Relaxed structures from a DFT study of interstitial C next to interstitial H in C (Fd-3m)

They can include metastable forms, forms that only their symmetry keeps from distorting, and reference structures, such as a clean host or a free molecule. Many lattices were held, and may come from another functional. Learned potentials proposed many of the starting structures, and made any amorphous part.

A supercell with the defect (217 C and 1 H atoms, charge +1), relaxed in r2SCAN:
218
Lattice="0 0 10.6793 0 -10.6793 0 10.6793 0 0" pbc="T T T"
C 3.978 -10.272 0.447
C 0.448 -10.236 0.445
C 2.225 -8.455 0.446
C 9.338 -8.46 0.434
C 0.448 -6.674 0.45
C 4.007 -6.667 0.433
C 2.223 -4.892 0.446
C 0.46 -3.105 0.447
C 3.992 -3.104 0.449
C 2.218 -1.338 0.446
C 5.779 -1.349 0.45
C 9.358 -1.348 0.45
C 7.583 -10.3 0.465
C 5.746 -8.629 0.483
C 7.614 -6.461 0.547
C 5.767 -4.844 0.462
C 9.392 -4.837 0.46
C 7.569 -3.101 0.453
C 3.113 -9.349 1.333
C 10.232 -9.345 1.337
C 1.336 -7.564 1.337
C 4.919 -7.569 1.311
C 8.438 -7.548 1.33
C 3.116 -5.784 1.337
C 10.245 -5.774 1.34
C 1.338 -4.004 1.339
C 4.883 -3.981 1.346
C 3.107 -2.222 1.339
C 6.674 -2.225 1.345
C 10.245 -2.225 1.341
C 4.887 -0.465 1.343
C 8.467 -0.476 1.35
C 1.335 -0.443 1.338
C 6.687 -9.431 1.381
C 6.672 -5.698 1.399
C 8.466 -3.977 1.352
C 2.224 -10.233 2.227
C 9.347 -10.239 2.227
C 0.444 -8.453 2.225
C 4.013 -8.457 2.217
C 7.555 -8.459 2.223
C 2.227 -6.675 2.225
C 5.796 -6.667 2.223
C 9.345 -6.667 2.228
C 0.451 -4.893 2.232
C 4.003 -4.891 2.227
C 2.224 -3.115 2.228
C 5.781 -3.104 2.237
C 9.353 -3.105 2.236
C 0.449 -1.332 2.228
C 3.998 -1.34 2.231
C 7.569 -1.347 2.239
C 5.782 -10.272 2.252
C 7.566 -4.847 2.265
C 1.335 -9.344 3.115
C 4.896 -9.349 3.117
C 8.456 -9.345 3.114
C 3.119 -7.565 3.11
C 6.673 -7.564 3.114
C 10.234 -7.562 3.115
C 1.337 -5.784 3.118
C 4.892 -5.784 3.114
C 8.454 -5.775 3.124
C 3.112 -4.004 3.117
C 6.675 -3.982 3.138
C 10.238 -4.003 3.12
C 1.336 -2.224 3.117
C 4.89 -2.222 3.122
C 8.459 -2.225 3.127
C 6.676 -0.462 3.131
C 3.112 -0.444 3.117
C 10.238 -0.445 3.118
C 0.447 -10.234 4.005
C 4.003 -10.233 4.005
C 7.565 -10.236 4.006
C 2.227 -8.454 4.002
C 5.784 -8.455 4.004
C 9.345 -8.454 4.003
C 0.446 -6.674 4.005
C 4.004 -6.675 4.003
C 7.565 -6.674 4.006
C 2.224 -4.895 4.006
C 5.784 -4.892 4.007
C 9.348 -4.893 4.01
C 0.447 -3.114 4.007
C 4.002 -3.115 4.005
C 7.565 -3.107 4.017
C 2.224 -1.334 4.005
C 5.783 -1.338 4.012
C 9.348 -1.334 4.007
C 3.114 -9.344 4.895
C 6.674 -9.345 4.893
C 10.236 -9.345 4.892
C 1.336 -7.564 4.893
C 4.892 -7.564 4.893
C 8.454 -7.565 4.895
C 3.112 -5.784 4.892
C 6.673 -5.785 4.894
C 10.235 -5.785 4.897
C 1.334 -4.005 4.895
C 4.89 -4.004 4.891
C 8.456 -4.005 4.898
C 3.112 -2.224 4.894
C 6.674 -2.222 4.892
C 10.236 -2.225 4.895
C 1.335 -0.445 4.894
C 4.892 -0.443 4.894
C 8.457 -0.446 4.891
C 2.225 -10.234 5.782
C 5.784 -10.236 5.781
C 9.348 -10.238 5.778
C 0.447 -8.455 5.782
C 4.005 -8.453 5.785
C 7.565 -8.458 5.782
C 2.224 -6.674 5.784
C 5.78 -6.674 5.782
C 9.344 -6.677 5.786
C 0.444 -4.896 5.785
C 3.998 -4.893 5.778
C 7.562 -4.892 5.781
C 2.222 -3.114 5.783
C 5.782 -3.105 5.769
C 9.346 -3.117 5.784
C 0.447 -1.336 5.783
C 4.001 -1.332 5.781
C 7.566 -1.342 5.772
C 6.671 -3.978 6.649
C 8.455 -9.358 6.664
C 1.337 -9.345 6.672
C 4.893 -9.345 6.677
C 3.115 -7.562 6.675
C 6.671 -7.568 6.671
C 10.236 -7.569 6.673
C 1.332 -5.785 6.674
C 4.889 -5.774 6.663
C 8.452 -5.786 6.676
C 3.109 -4.004 6.67
C 10.234 -4.007 6.674
C 1.334 -2.225 6.672
C 4.888 -2.225 6.663
C 8.458 -2.225 6.665
C 6.674 -0.469 6.652
C 3.112 -0.445 6.671
C 10.238 -0.447 6.67
C 7.569 -10.286 7.526
C 5.77 -4.837 7.517
C 0.451 -10.238 7.56
C 4.002 -10.239 7.562
C 2.226 -8.454 7.564
C 5.795 -8.461 7.571
C 9.353 -8.473 7.556
C 0.444 -6.677 7.565
C 4.002 -6.667 7.564
C 7.543 -6.673 7.552
C 2.219 -4.893 7.561
C 9.342 -4.894 7.567
C 0.446 -3.117 7.562
C 3.993 -3.105 7.556
C 7.567 -3.104 7.551
C 2.222 -1.334 7.561
C 5.78 -1.348 7.55
C 9.353 -1.345 7.555
C 6.665 -9.457 8.399
C 6.636 -5.677 8.385
C 4.878 -3.977 8.443
C 8.462 -3.979 8.446
C 3.103 -2.225 8.449
C 6.673 -2.226 8.446
C 4.879 -0.476 8.442
C 8.466 -0.473 8.443
C 10.245 -9.358 8.453
C 3.115 -9.345 8.453
C 1.335 -7.565 8.454
C 8.455 -7.614 8.454
C 4.9 -7.548 8.471
C 3.105 -5.775 8.454
C 10.233 -5.786 8.457
C 1.332 -4.005 8.453
C 10.243 -2.225 8.45
C 1.338 -0.446 8.451
C 5.765 -10.3 9.325
C 9.383 -10.286 9.339
C 2.224 -10.236 9.344
C 7.614 -8.711 9.294
C 0.448 -8.458 9.344
C 2.224 -6.674 9.343
C 5.683 -6.461 9.295
C 0.448 -4.892 9.346
C 3.964 -4.847 9.342
C 7.574 -4.828 9.335
C 2.213 -3.107 9.343
C 5.776 -3.101 9.34
C 9.358 -3.104 9.342
C 7.57 -1.351 9.339
C 0.457 -1.342 9.343
C 3.99 -1.347 9.34
C 4.006 -8.459 9.354
H 7.518 -6.822 9.391
C 9.357 -6.673 9.366
C 6.805 -6.898 10.104
C 8.51 -9.457 10.244
C 4.848 -9.431 10.222
C 1.336 -9.345 10.235
C 6.684 -8.189 10.225
C 3.115 -7.564 10.235
C 10.237 -7.568 10.238
C 1.335 -5.785 10.236
C 4.831 -5.698 10.236
C 3.092 -3.982 10.234
C 6.671 -3.973 10.238
C 10.26 -3.979 10.238
C 1.338 -2.222 10.235
C 4.884 -2.225 10.234
C 8.463 -2.226 10.236
C 3.098 -0.462 10.233
C 6.674 -0.48 10.235
C 10.257 -0.469 10.235
C 8.524 -5.677 10.273
